Relaxed point defects in Sr3GeO (Pnma)

Each is one defect in a periodic cell, named by the atoms that it adds and removes. Nearby atoms may have rearranged, and its site needn't be the most stable one. Unless it was free, the lattice is the bulk crystal's, which may come from another functional.

One Sr vacancy (Ge12O12Sr35), relaxed in r2SCAN+rVV10:
59
Lattice="-7.1094 0 7.1092 0 -10.0599 -7.1092 -7.1094 -10.0599 21.3277" pbc="T T T"
Sr -1.57 -9.911 -5.137
Sr -1.829 -10.214 -1.635
Ge -3.619 -7.601 -0.083
Ge -3.643 -12.478 -0.019
Sr -1.941 -5.419 1.609
Sr -5.174 -9.953 1.701
Sr -5.514 -5.159 1.939
Sr -3.497 -2.552 3.285
Ge -7.216 -7.438 3.436
O -3.473 -10.06 3.506
O -3.587 -5.093 3.547
O -3.534 -0.024 3.518
O -3.573 -15.034 3.558
Sr -3.965 -12.443 3.725
Sr -3.81 -7.676 3.891
Sr -5.156 -15.316 5.505
Sr -5.16 -4.793 5.499
Sr -6.943 -7.678 6.69
Sr -6.766 -12.457 6.881
O -7.103 -15.04 7.093
O -7.116 -5.093 7.073
O -7.154 -10.061 7.187
Ge -3.506 -7.355 7.182
Sr -7.208 -2.552 7.316
Sr -5.069 -9.931 8.507
Sr -9.073 -14.703 8.701
Sr -5.513 -5.185 9.035
Sr -5.545 -15.147 9.057
Sr -8.659 -10.059 9.109
Ge -7.232 -2.614 10.583
Ge -7.058 -12.585 10.67
Ge -7.125 -7.507 10.708
Sr -8.729 -14.9 12.239
Sr -5.592 -9.948 12.164
Sr -8.731 -4.981 12.249
Sr -9.244 -10.167 12.688
Sr -7.125 -17.618 14.015
O -7.103 -15.091 14.178
O -7.144 -10.049 14.219
Ge -10.585 -12.707 14.274
Sr -7.023 -12.567 14.252
Sr -7.337 -7.522 14.26
Sr -9.06 -15.174 15.808
Sr -8.615 -10.164 16.256
Sr -10.785 -12.565 17.664
O -10.65 -10.044 17.721
Sr -10.443 -7.516 17.703
O -10.687 -15.093 17.765
Ge -7.082 -12.615 17.754
Ge -7.075 -7.582 17.763
Sr -10.684 -17.624 17.915
Sr -8.713 -14.995 19.354
Sr -12.255 -15.047 19.723
Sr -9.115 -10.177 19.757
Ge -10.668 -12.615 21.302
O -7.137 -10.081 21.335
Ge -10.634 -7.595 21.293
Sr -12.23 -9.942 22.875
Sr -12.563 -10.24 26.527

One interstitial H atom (Ge8HO8Sr24, net moment 1 μB), relaxed in r2SCAN+rVV10 with the lattice free:
41
Lattice="-7.1457 -0.051 -7.1251 -0.0116 -10.067 7.0645 -14.2647 -20.1858 14.079" pbc="T T T"
Ge -3.425 -2.485 0.008
Sr -7.159 -7.577 0.318
Sr -12.308 -10.342 1.477
Sr -5.023 -4.826 1.46
Sr -8.776 -10.397 1.858
Sr -1.466 -4.583 2.085
Sr -3.419 -7.494 2.992
Ge -14.123 -12.624 3.409
O -10.717 -15.117 3.493
Ge -6.974 -12.508 3.502
O -3.579 -10.037 3.469
Sr -10.846 -12.628 3.85
Sr -12.751 -15.481 4.978
Sr -5.532 -9.706 5.068
Sr -2.009 -9.757 5.44
Sr -9.208 -15.381 5.511
Sr -7.123 -12.608 6.675
Ge -18.134 -17.889 6.772
O -14.295 -20.175 6.976
Ge -10.883 -17.662 6.986
O -7.135 -15.127 7.025
O -0.044 -10.056 7.036
Ge -10.542 -12.593 7.056
Sr -14.329 -17.633 7.404
Sr -19.463 -20.474 8.538
Sr -12.214 -14.869 8.521
Sr -15.897 -20.542 8.905
Sr -8.654 -14.835 9.079
Sr -10.637 -17.641 10.209
O -17.864 -25.233 10.531
O -10.734 -20.178 10.517
Ge -7.32 -17.623 10.576
Sr -17.928 -22.71 10.9
Sr -19.919 -25.53 11.988
Sr -12.736 -19.928 12.062
Sr -9.081 -19.97 12.454
Sr -16.378 -25.505 12.639
Sr -14.319 -22.696 13.645
O -14.266 -25.186 14.076
H -17.047 -26.345 14.955
Ge -14.435 -27.719 17.626

One O vacancy (Ge12O11Sr36, charge +2), relaxed in r2SCAN+rVV10:
59
Lattice="7.1094 0 -7.1092 0 10.0599 -7.1092 7.1094 10.0599 7.1092" pbc="T T T"
Sr 5.468 9.699 -12.129
Ge 7.28 7.535 -10.698
Sr 8.705 10.359 -9.061
Sr 5.132 10.349 -8.645
Sr 7.053 7.558 -7.535
Ge 10.508 12.576 -7.165
O 7.104 5.057 -7.096
Ge 3.679 7.54 -7.076
O 7.106 10.062 -7.101
Ge 10.891 17.64 -7.063
Sr 7.116 2.646 -6.654
Sr 7.2 12.572 -6.683
Sr 9.096 15.427 -5.563
Sr 1.985 5.306 -5.517
Sr 9.096 5.368 -5.532
Sr 9.078 9.739 -5.53
Sr 2.055 9.704 -5.446
Sr 5.522 5.407 -5.124
Sr 5.553 9.773 -5.105
Sr 5.551 15.39 -5.118
Sr 12.649 15.391 -5.125
Sr 3.668 2.542 -3.99
Sr 3.589 12.588 -3.974
Sr 10.7 12.593 -4.021
O 3.556 0 -3.555
Ge 7.273 7.556 -3.578
O 10.658 10.065 -3.569
O 10.654 15.092 -3.572
Ge 7.252 17.63 -3.595
Ge 6.972 2.49 -3.516
O 3.567 5.028 -3.54
O 3.562 10.054 -3.542
Ge 6.951 12.566 -3.533
Sr 3.526 7.526 -3.089
Sr 10.638 7.53 -3.136
Sr 10.556 17.577 -3.121
Sr 1.573 4.73 -1.985
Sr 8.672 4.731 -1.991
Sr 8.669 10.351 -2.004
Sr 8.701 14.712 -1.985
Sr 12.167 10.415 -1.666
Sr 5.125 4.695 -1.551
Sr 5.144 10.381 -1.584
Sr 5.126 14.754 -1.582
Sr 12.235 14.814 -1.596
Sr 7.107 17.474 -0.457
Sr 7.022 7.546 -0.428
Ge 3.332 2.48 -0.048
O 7.11 5.029 -0.001
O 7.115 10.057 -0.01
Ge 10.545 12.583 -0.035
O 7.116 15.063 -0.015
Ge 3.715 7.545 0.054
Sr 7.171 12.56 0.422
Sr 9.09 9.773 1.533
Sr 5.517 9.76 1.951
O 3.556 5.03 3.553
Ge 6.944 12.586 3.587
Sr 8.753 10.422 5.018

One O vacancy (Ge12O11Sr36), relaxed in r2SCAN+rVV10:
59
Lattice="7.1094 0 -7.1092 0 10.0599 -7.1092 7.1094 10.0599 7.1092" pbc="T T T"
Sr 5.515 9.675 -12.161
Ge 7.289 7.516 -10.69
Sr 8.693 10.361 -9.087
Sr 8.69 14.805 -9.082
Sr 5.128 10.37 -8.661
Sr 7.054 7.55 -7.541
Ge 10.515 12.572 -7.16
O 7.123 5.047 -7.102
Ge 3.737 7.514 -7.066
O 7.111 10.063 -7.109
Ge 10.808 17.599 -7.087
Sr 7.184 12.576 -6.701
Sr 7.197 2.585 -6.594
Sr 1.963 5.337 -5.527
Sr 9.098 5.372 -5.53
Sr 2.049 9.68 -5.51
Sr 9.086 9.747 -5.541
Sr 9.08 15.413 -5.537
Sr 5.526 5.382 -5.135
Sr 5.553 9.768 -5.112
Sr 12.634 15.41 -5.136
Sr 3.658 2.529 -4.011
Sr 3.596 12.575 -3.976
Sr 10.707 12.589 -4.007
O 3.556 0.001 -3.556
O 3.564 5.028 -3.554
Ge 7.273 7.552 -3.589
O 10.65 10.066 -3.572
O 10.658 15.094 -3.556
Ge 7.271 17.598 -3.647
Ge 6.953 2.522 -3.463
O 3.571 10.054 -3.539
Ge 6.95 12.568 -3.523
Sr 3.516 7.533 -3.103
Sr 10.629 7.544 -3.136
Sr 10.563 17.593 -3.101
Sr 1.589 4.711 -1.974
Sr 8.669 10.354 -1.997
Sr 8.697 14.737 -1.975
Sr 5.143 4.706 -1.574
Sr 5.138 10.373 -1.572
Sr 12.173 10.442 -1.602
Sr 5.124 14.748 -1.584
Sr 12.259 14.777 -1.586
Sr 7.026 17.535 -0.519
Sr 7.039 7.544 -0.412
Ge 3.416 2.522 -0.024
O 7.111 5.03 0
Ge 3.709 7.548 0.048
O 7.111 10.057 -0.001
Ge 10.488 12.604 -0.045
O 7.098 15.073 -0.01
Sr 7.171 12.57 0.429
Sr 9.094 9.75 1.549
Sr 5.531 5.317 1.974
Sr 5.53 9.757 1.978
O 3.555 5.029 3.553
Ge 6.932 12.605 3.578
Sr 8.707 10.445 5.051

One O vacancy (Ge12O11Sr36, charge +1, atomic moments summing to 0.2 μB), loosely relaxed in r2SCAN+rVV10:
59
Lattice="7.1094 0 -7.1092 0 10.0599 -7.1092 7.1094 10.0599 7.1092" pbc="T T T"
Sr 5.489 9.716 -12.126
Ge 7.301 7.541 -10.726
O 3.56 10.058 -10.662
Sr 8.696 10.373 -9.079
Sr 8.681 14.787 -9.104
Sr 5.13 10.361 -8.638
Sr 7.04 7.553 -7.56
Ge 10.518 12.577 -7.164
O 7.118 5.05 -7.094
Ge 3.701 7.544 -7.065
O 7.117 10.062 -7.104
O 7.118 15.092 -7.112
Ge 10.876 17.624 -7.051
Sr 7.216 12.578 -6.671
Sr 7.187 2.635 -6.638
Sr 9.099 15.421 -5.555
Sr 1.99 5.327 -5.532
Sr 9.107 5.384 -5.524
Sr 2.07 9.713 -5.462
Sr 9.096 9.736 -5.535
Sr 5.535 5.401 -5.118
Sr 5.587 9.757 -5.087
Sr 5.557 15.393 -5.117
Sr 12.648 15.392 -5.117
Sr 3.665 2.539 -4.003
Sr 3.604 12.59 -3.988
Sr 10.696 12.587 -4.032
Ge 7.287 7.545 -3.587
O 3.573 10.054 -3.551
O 10.66 10.068 -3.557
O 3.565 15.092 -3.554
O 10.662 15.088 -3.56
Ge 7.28 17.62 -3.597
Ge 6.958 2.5 -3.509
O 3.567 5.031 -3.549
Ge 6.948 12.572 -3.517
Sr 3.547 7.534 -3.083
Sr 10.627 7.535 -3.116
Sr 10.575 17.577 -3.096
Sr 1.586 4.723 -1.985
Sr 8.649 10.344 -2.013
Sr 8.703 14.723 -1.979
Sr 5.135 4.699 -1.559
Sr 5.138 10.376 -1.571
Sr 12.162 10.403 -1.644
Sr 5.123 14.735 -1.578
Sr 12.246 14.794 -1.583
Sr 7.057 17.487 -0.462
Sr 7.026 7.547 -0.439
Ge 3.365 2.494 -0.048
O 7.114 10.06 0
Ge 10.536 12.573 -0.043
O 7.113 15.07 -0.01
Ge 3.719 7.539 0.058
Sr 7.193 12.567 0.455
Sr 9.105 9.759 1.528
Sr 5.537 9.747 1.976
Ge 6.932 12.573 3.622
Sr 8.746 10.407 5.024

One Ge vacancy (Ge11O12Sr36, charge +2), loosely relaxed in r2SCAN+rVV10:
59
Lattice="7.1094 0 -7.1092 0 10.0599 -7.1092 7.1094 10.0599 7.1092" pbc="T T T"
Sr 5.5 9.75 -12.256
Ge 7.266 7.549 -10.708
Sr 8.715 10.357 -9.082
Sr 8.709 14.788 -9.072
Sr 5.167 10.341 -8.72
Sr 7.052 7.559 -7.534
Ge 10.561 12.554 -7.153
O 7.122 5.024 -7.111
Ge 3.7 7.617 -7.077
O 7.109 10.065 -7.115
O 7.113 15.068 -7.106
Ge 10.799 17.598 -7.066
Sr 7.024 2.517 -6.733
Sr 7.335 12.567 -6.675
Sr 1.973 5.362 -5.559
Sr 9.008 5.402 -5.462
Sr 1.9 9.7 -5.465
Sr 9.107 9.734 -5.526
Sr 9.101 15.393 -5.514
Sr 5.501 5.341 -5.156
Sr 5.579 9.716 -5.106
Sr 12.644 15.382 -5.149
Sr 3.547 2.522 -4.067
Sr 10.751 12.571 -3.963
Sr 3.649 12.572 -3.913
Ge 7.247 7.508 -3.569
O 10.671 10.042 -3.564
O 3.563 10.073 -3.564
O 3.554 15.065 -3.577
O 10.683 15.092 -3.555
Ge 7.269 17.621 -3.584
O 3.56 0.025 -3.531
Ge 6.944 2.509 -3.522
O 3.553 5.023 -3.544
Ge 6.941 12.565 -3.546
Sr 10.609 17.596 -3.154
Sr 10.634 7.533 -3.117
Sr 3.545 7.555 -3.125
Sr 1.536 4.84 -2.023
Sr 8.695 10.354 -1.999
Sr 8.679 14.794 -2.007
Sr 5.191 4.774 -1.623
Sr 5.167 10.324 -1.572
Sr 12.238 10.325 -1.597
Sr 5.141 14.805 -1.57
Sr 12.238 14.824 -1.592
Sr 7.067 7.544 -0.418
Sr 7.024 17.598 -0.418
Ge 10.539 12.589 -0.087
O 0.011 0.021 0.001
Ge 3.68 7.47 0.049
O 7.123 10.052 -0.003
O 7.12 15.09 -0.013
Sr 7.179 12.573 0.425
Sr 9.08 9.755 1.561
Sr 5.569 5.385 2.002
Sr 5.537 9.758 1.976
Ge 7.028 12.583 3.618
Sr 8.639 10.252 5.07

One Ge vacancy (Ge11O12Sr36, charge +3, atomic moments summing to 0.2 μB), relaxed in r2SCAN+rVV10:
59
Lattice="7.1094 0 -7.1092 0 10.0599 -7.1092 7.1094 10.0599 7.1092" pbc="T T T"
Sr 5.476 9.73 -12.295
Ge 7.244 7.562 -10.689
Sr 8.74 10.337 -9.067
Sr 8.729 14.795 -9.062
Sr 5.231 10.269 -8.789
Sr 7.075 7.551 -7.512
Ge 10.586 12.533 -7.154
O 7.127 5.017 -7.116
Ge 3.69 7.654 -7.09
O 7.121 10.06 -7.117
O 7.116 15.057 -7.114
Ge 10.802 17.588 -7.083
Sr 6.954 2.51 -6.772
Sr 7.351 12.559 -6.705
Sr 1.981 5.366 -5.574
Sr 9.113 9.722 -5.525
Sr 9.107 15.388 -5.532
Sr 8.986 5.394 -5.432
Sr 1.865 9.681 -5.435
Sr 5.493 5.338 -5.177
Sr 12.652 15.395 -5.152
Sr 5.572 9.709 -5.118
Sr 3.55 2.519 -4.071
Sr 10.775 12.57 -3.958
Sr 3.655 12.565 -3.831
O 3.558 5.023 -3.554
Ge 7.229 7.496 -3.556
O 10.677 10.04 -3.572
O 3.568 10.067 -3.572
Ge 6.929 12.55 -3.588
O 3.561 15.057 -3.572
O 10.678 15.084 -3.571
Ge 7.275 17.614 -3.593
O 3.563 0.019 -3.545
Ge 6.965 2.505 -3.541
Sr 3.543 7.55 -3.15
Sr 10.604 17.584 -3.18
Sr 10.632 7.529 -3.133
Sr 1.533 4.877 -2.041
Sr 8.71 10.365 -1.996
Sr 8.679 14.765 -2.011
Sr 5.234 4.807 -1.667
Sr 5.189 10.311 -1.582
Sr 12.244 10.314 -1.615
Sr 5.15 14.806 -1.56
Sr 12.24 14.843 -1.617
Sr 7.113 7.54 -0.393
Sr 7.04 17.591 -0.429
Ge 10.555 12.594 -0.1
O 0.015 0.014 -0.008
Ge 3.685 7.431 0.035
O 7.129 10.051 -0.01
O 7.128 15.087 -0.014
Sr 7.171 12.569 0.414
Sr 9.08 9.75 1.554
Sr 5.576 5.37 1.998
Sr 5.531 9.739 1.957
Ge 7.067 12.583 3.631
Sr 8.65 10.215 5.074

One interstitial Ge atom (Ge13O12Sr36, charge +2), loosely relaxed in r2SCAN+rVV10:
61
Lattice="7.1094 0 -7.1092 0 10.0599 -7.1092 7.1094 10.0599 7.1092" pbc="T T T"
Sr 5.525 9.781 -12.289
Ge 7.24 7.527 -10.784
Sr 8.687 10.315 -9.136
Sr 5.155 10.203 -8.73
Sr 7.13 7.472 -7.6
O 7.135 4.913 -7.292
Ge 3.697 7.515 -7.156
O 7.125 10.024 -7.172
Ge 10.504 12.581 -7.14
Sr 7.118 12.562 -6.919
Sr 7.127 2.454 -6.846
Sr 9.267 4.997 -5.813
Sr 1.999 5.295 -5.599
Sr 1.975 9.772 -5.587
Sr 9.067 9.899 -5.571
Sr 9.133 15.236 -5.619
Sr 5.466 5.145 -5.341
Sr 5.496 9.833 -5.198
Sr 12.633 15.328 -5.177
Sr 5.593 15.136 -5.086
Ge 7.669 7.088 -4.531
Sr 3.698 2.511 -3.862
Sr 3.541 12.521 -3.874
Sr 10.637 12.56 -3.894
Ge 7.03 2.542 -3.587
O 3.588 5.035 -3.612
O 3.527 10.041 -3.592
O 10.625 10.042 -3.551
Ge 7.017 12.496 -3.585
O 3.585 15.03 -3.606
O 10.643 15.064 -3.608
Ge 7.181 17.58 -3.612
O 10.69 20.096 -3.574
Sr 10.756 7.512 -3.378
Sr 10.554 17.565 -3.275
Sr 3.437 7.548 -3.229
Ge 6.705 8.078 -2.765
Sr 1.537 4.691 -2.137
Sr 8.645 4.938 -2.107
Sr 8.662 14.825 -2.02
Sr 8.748 10.297 -1.849
Sr 12.243 14.781 -1.677
Sr 5.14 4.867 -1.598
Sr 12.235 10.299 -1.597
Sr 5.091 14.801 -1.579
Sr 5.126 10.37 -1.505
Sr 7.035 17.584 -0.401
Ge 3.523 2.441 -0.086
O 7.111 5.031 -0.025
Ge 3.666 7.553 0.032
Ge 10.697 7.556 -0.049
Ge 10.579 12.585 -0.01
O 7.099 15.088 -0.036
O 7.109 20.08 -0.048
O 7.114 10.137 0.133
Sr 7.057 7.562 0.151
Sr 7.2 12.604 0.378
Sr 9.116 9.91 1.618
Sr 5.52 9.947 2.023
Ge 6.948 12.522 3.573
Sr 8.72 10.305 5.115

One interstitial Ge atom (Ge13O12Sr36, atomic moments summing to 0.9 μB), relaxed in r2SCAN+rVV10:
61
Lattice="7.1094 0 -7.1092 0 10.0599 -7.1092 7.1094 10.0599 7.1092" pbc="T T T"
Sr 5.582 9.87 -12.176
Ge 7.195 7.546 -10.672
Sr 8.627 10.121 -9.141
Sr 5.112 10.41 -8.595
Sr 7.03 7.535 -7.301
O 7.058 5.034 -7.095
Ge 3.667 7.639 -7.062
O 7.216 10.031 -7.076
Ge 10.711 12.57 -7.06
O 7.204 15.092 -7.075
Ge 10.809 17.599 -7.12
Sr 6.868 2.506 -6.938
Sr 7.508 12.563 -6.749
Ge 4.467 12.545 -6.306
Sr 9.196 4.981 -5.62
Sr 2.061 5.283 -5.591
Sr 9.193 9.738 -5.568
Sr 2.101 10.1 -5.604
Sr 9.172 15.408 -5.528
Sr 12.689 15.217 -5.082
Sr 5.618 5.209 -5.033
Sr 5.661 9.925 -5.009
Sr 5.65 15.199 -5.028
Sr 3.45 2.506 -3.933
Sr 10.683 12.561 -3.766
O 3.563 5.034 -3.584
O 10.686 10.012 -3.553
Ge 7.07 2.503 -3.548
Ge 7.245 7.53 -3.546
O 3.586 10.044 -3.467
O 3.592 15.074 -3.479
O 10.686 15.119 -3.524
Ge 7.227 17.586 -3.542
Sr 3.657 12.567 -3.37
Ge 7.127 12.562 -3.402
Sr 3.578 7.541 -3.301
Sr 10.657 7.492 -3.332
Sr 10.74 17.636 -3.2
Sr 1.448 4.957 -2.1
Sr 8.663 4.919 -1.999
Sr 8.69 10.199 -1.989
Sr 8.677 14.919 -1.999
Sr 5.095 4.673 -1.503
Sr 5.131 10.174 -1.468
Sr 12.188 10.161 -1.537
Sr 12.177 14.925 -1.516
Sr 5.162 14.994 -1.477
Ge 2.721 2.529 -0.743
Sr 6.995 7.498 -0.26
Sr 7.135 17.635 -0.168
Ge 3.668 7.421 0.011
O 7.134 10.011 0.024
O 14.19 10.054 0.007
Ge 10.576 12.557 -0.044
O 7.16 15.115 0.031
Sr 7.194 12.566 0.245
Sr 9.145 9.76 1.523
Sr 5.603 9.915 2.044
O 10.668 10.048 3.536
Ge 6.945 12.575 3.522
Sr 8.561 10.158 5.002

One interstitial Ge atom (Ge13O12Sr36, charge -2), loosely relaxed in r2SCAN+rVV10:
61
Lattice="7.1094 0 -7.1092 0 10.0599 -7.1092 7.1094 10.0599 7.1092" pbc="T T T"
Sr 5.562 9.864 -12.197
Ge 7.112 7.51 -10.687
O 10.65 15.062 -10.582
Sr 8.528 10.134 -9.229
Sr 4.973 10.424 -8.555
Sr 7.099 7.52 -7.278
Sr 6.753 2.477 -7.119
O 6.98 5.019 -7.137
Ge 3.599 7.613 -7.066
O 7.187 10.017 -7.117
Ge 10.685 12.573 -7.078
O 7.178 15.069 -7.104
Ge 10.701 17.579 -7.124
Sr 7.386 12.555 -6.786
Ge 4.411 12.536 -6.251
Sr 9.198 4.687 -5.711
Sr 2.124 10.352 -5.686
Sr 9.164 9.882 -5.637
Sr 9.125 15.309 -5.558
Sr 5.584 15.178 -5.07
Sr 12.636 15.204 -5.113
Sr 5.621 5.198 -5.032
Sr 5.607 9.916 -5.038
Sr 3.457 2.475 -3.959
O 3.513 5.024 -3.673
Sr 10.698 12.542 -3.716
Ge 7.005 2.486 -3.634
O 10.627 9.976 -3.589
Sr 10.434 7.446 -3.531
Ge 7.155 7.54 -3.536
O 3.533 10.017 -3.458
Ge 7.147 12.541 -3.471
O 10.636 15.113 -3.544
Ge 7.164 17.552 -3.534
Sr 3.441 7.519 -3.444
Sr 3.805 12.554 -3.307
Sr 10.659 17.642 -3.262
Sr 1.385 4.906 -2.165
Sr 8.59 4.834 -2.05
Sr 8.6 14.908 -2.052
Sr 8.618 10.18 -2.029
Sr 12.12 9.941 -1.563
Sr 4.937 4.626 -1.477
Sr 5.017 10.002 -1.465
Sr 12.099 15.033 -1.508
Sr 5.102 15.185 -1.512
Ge 2.646 2.505 -0.897
Sr 6.994 7.442 -0.296
Ge 10.505 12.512 -0.137
Sr 7.285 17.646 -0.071
Ge 3.586 7.406 0.024
O 7.057 9.971 -0.016
O 14.101 10.02 -0.049
O 7.107 15.107 -0.005
Sr 7.035 12.538 0.132
Sr 9.15 15.174 1.447
Sr 9.081 9.806 1.474
Sr 5.559 9.861 2.033
O 10.611 10.017 3.448
Ge 6.897 12.555 3.42
Sr 8.49 10.175 4.94

One interstitial Ge atom (Ge13O12Sr36, charge -1, atomic moments summing to 0.4 μB), loosely relaxed in r2SCAN+rVV10:
61
Lattice="7.1094 0 -7.1092 0 10.0599 -7.1092 7.1094 10.0599 7.1092" pbc="T T T"
Sr 5.547 9.859 -12.202
Ge 7.122 7.515 -10.699
O 10.648 15.05 -10.63
Sr 8.546 10.116 -9.21
Sr 5.02 10.398 -8.591
Sr 6.996 7.518 -7.328
O 7.007 5.014 -7.132
Ge 3.623 7.608 -7.088
O 7.162 10.014 -7.116
Ge 10.653 12.556 -7.095
O 7.177 15.08 -7.109
Ge 10.75 17.57 -7.15
Sr 6.823 2.477 -7.015
Sr 7.431 12.551 -6.772
Ge 4.403 12.506 -6.31
Sr 9.164 4.901 -5.689
Sr 2.118 10.209 -5.698
Sr 2.021 5.232 -5.647
Sr 9.142 9.755 -5.617
Sr 9.119 15.382 -5.564
Sr 5.598 15.18 -5.076
Sr 12.629 15.206 -5.126
Sr 5.585 5.193 -5.047
Sr 5.611 9.902 -5.026
Sr 3.411 2.494 -3.966
Sr 10.648 12.542 -3.789
O 3.507 5.03 -3.655
Ge 7.005 2.483 -3.606
Ge 7.206 7.512 -3.581
O 10.629 9.988 -3.593
O 10.634 15.103 -3.556
Ge 7.179 17.554 -3.569
O 3.533 10.012 -3.466
Sr 3.492 7.523 -3.364
Sr 10.553 7.463 -3.401
Sr 3.676 12.54 -3.395
Ge 7.093 12.545 -3.436
Sr 10.678 17.625 -3.233
Sr 1.388 4.93 -2.155
Sr 8.594 4.864 -2.048
Sr 8.627 10.186 -2.029
Sr 8.618 14.899 -2.042
Sr 12.116 10.094 -1.561
Sr 4.975 4.602 -1.494
Sr 5.045 10.114 -1.473
Sr 12.122 14.925 -1.543
Sr 5.108 15.022 -1.522
Ge 2.653 2.511 -0.83
Sr 6.95 7.462 -0.324
Sr 7.137 17.632 -0.168
Ge 10.507 12.528 -0.096
Ge 3.613 7.409 -0.007
O 7.076 9.982 -0.011
O 14.102 10.024 -0.041
O 7.104 15.098 -0.01
Sr 7.111 12.543 0.193
Sr 9.097 9.745 1.483
Sr 5.554 9.867 2.019
O 10.611 10.031 3.496
Ge 6.872 12.561 3.463
Sr 8.482 10.161 4.951

One interstitial Ge atom (Ge13O12Sr36, charge +1, atomic moments summing to 0.4 μB), relaxed in r2SCAN+rVV10:
61
Lattice="7.1094 0 -7.1092 0 10.0599 -7.1092 7.1094 10.0599 7.1092" pbc="T T T"
O 7.115 10.168 -14.031
Sr 5.546 10.049 -12.098
Ge 7.181 7.598 -10.601
Sr 8.679 10.376 -9.044
Sr 5.09 10.34 -8.587
Sr 7.032 7.588 -7.381
O 7.096 5.084 -7.051
Ge 3.589 7.604 -7.069
O 7.1 10.094 -7.054
Ge 10.596 12.566 -7.111
Ge 10.778 17.656 -6.968
Sr 7.198 2.586 -6.718
Sr 7.084 12.591 -6.718
Sr 9.256 15.132 -5.689
Sr 2.056 5.202 -5.55
Sr 9.128 5.332 -5.521
Sr 9.125 9.853 -5.533
Sr 2.036 10 -5.458
Sr 5.55 9.827 -5.052
Sr 5.554 5.283 -5.044
Sr 12.735 15.194 -4.959
Ge 7.766 17.391 -4.498
Sr 10.701 12.584 -3.797
Sr 3.737 12.651 -3.8
Sr 3.501 2.553 -3.74
Ge 7.234 7.579 -3.607
O 3.527 0.04 -3.472
Ge 6.93 2.535 -3.47
O 3.529 5.068 -3.504
O 10.67 5.093 -3.512
O 3.571 10.106 -3.495
O 10.619 10.11 -3.503
Ge 7.005 12.707 -3.494
O 10.708 15.094 -3.502
Sr 10.818 17.635 -3.318
Sr 3.422 7.573 -3.196
Sr 10.461 7.602 -3.12
Sr 8.639 4.705 -2.025
Sr 8.646 10.442 -1.988
Sr 8.601 15.132 -2.042
Sr 1.523 4.848 -1.948
Sr 5.106 4.821 -1.535
Sr 5.114 10.27 -1.502
Sr 12.168 14.867 -1.454
Sr 5.116 14.993 -1.469
Sr 12.206 10.363 -1.425
Sr 7.148 7.557 -0.434
O 7.125 4.994 -0.066
Ge 3.707 7.573 0.05
O 7.124 10.116 -0.005
Ge 3.447 2.58 0.051
Ge 10.53 12.629 0.073
O 7.115 15.131 0.108
Sr 7.112 12.625 0.299
Sr 7.066 17.671 0.282
Sr 9.129 9.996 1.551
Sr 5.54 5.336 1.949
Sr 5.565 9.796 2.046
Ge 7.016 12.544 3.638
Ge 6.55 7.882 4.482
Sr 8.656 10.211 5.243

One interstitial Sr atom (Ge12O12Sr37, charge +2), relaxed in r2SCAN+rVV10:
61
Lattice="7.1094 0 -7.1092 0 10.0599 -7.1092 7.1094 10.0599 7.1092" pbc="T T T"
Ge 7.228 12.494 -10.759
Ge 7.116 7.605 -10.598
Sr 5.507 10.457 -9.26
Sr 8.764 14.767 -9.049
Sr 8.897 10.12 -8.928
Ge 3.43 7.467 -7.252
Sr 6.771 7.531 -7.243
O 7.104 5.045 -7.118
Ge 10.519 12.55 -7.115
O 7.125 15.087 -7.104
Sr 7.437 2.53 -6.989
O 6.901 10.054 -6.849
Sr 7.203 12.595 -6.705
Sr 4.38 10.116 -6.308
Sr 9.262 9.691 -5.553
Sr 1.954 5.381 -5.516
Sr 9.096 5.353 -5.532
Sr 9.064 15.46 -5.503
Sr 5.54 4.845 -5.157
Sr 1.424 9.728 -5.194
Sr 12.65 15.222 -5.135
Sr 6.374 9.938 -4.295
Sr 3.555 12.598 -3.956
Sr 10.52 12.611 -3.926
O 3.813 10.06 -3.779
Sr 3.183 2.56 -3.724
O 3.573 5.062 -3.597
Ge 7.307 7.235 -3.574
O 10.692 10.056 -3.576
O 3.611 15.076 -3.572
O 10.688 15.109 -3.587
Ge 7.17 17.636 -3.546
Sr 3.834 7.541 -3.421
Ge 7.111 12.703 -3.399
Sr 10.91 17.626 -3.321
Sr 10.671 7.52 -3.118
Sr 1.61 5.172 -1.953
Sr 8.761 15.09 -1.93
Sr 12.461 10.465 -1.828
Sr 8.985 10.334 -1.705
Sr 5.207 4.777 -1.647
Sr 5.202 14.749 -1.608
Sr 12.272 14.738 -1.624
Sr 5.155 10.458 -1.41
Sr 7.055 7.548 -0.444
Sr 6.849 17.61 -0.312
Ge 3.449 2.676 -0.225
Ge 3.687 7.588 -0.123
Ge 10.697 7.599 0.034
O 7.126 10.089 0.019
O 14.178 10.067 -0.038
Ge 10.617 12.598 0.027
O 7.097 15.112 0.026
Sr 7.333 12.62 0.346
Sr 12.245 10.16 1.556
Sr 8.903 9.671 1.758
Sr 5.543 5.335 1.952
Sr 5.538 9.853 1.963
O 10.668 10.102 3.502
Ge 7.037 12.62 3.594
Sr 8.839 10.017 5.253
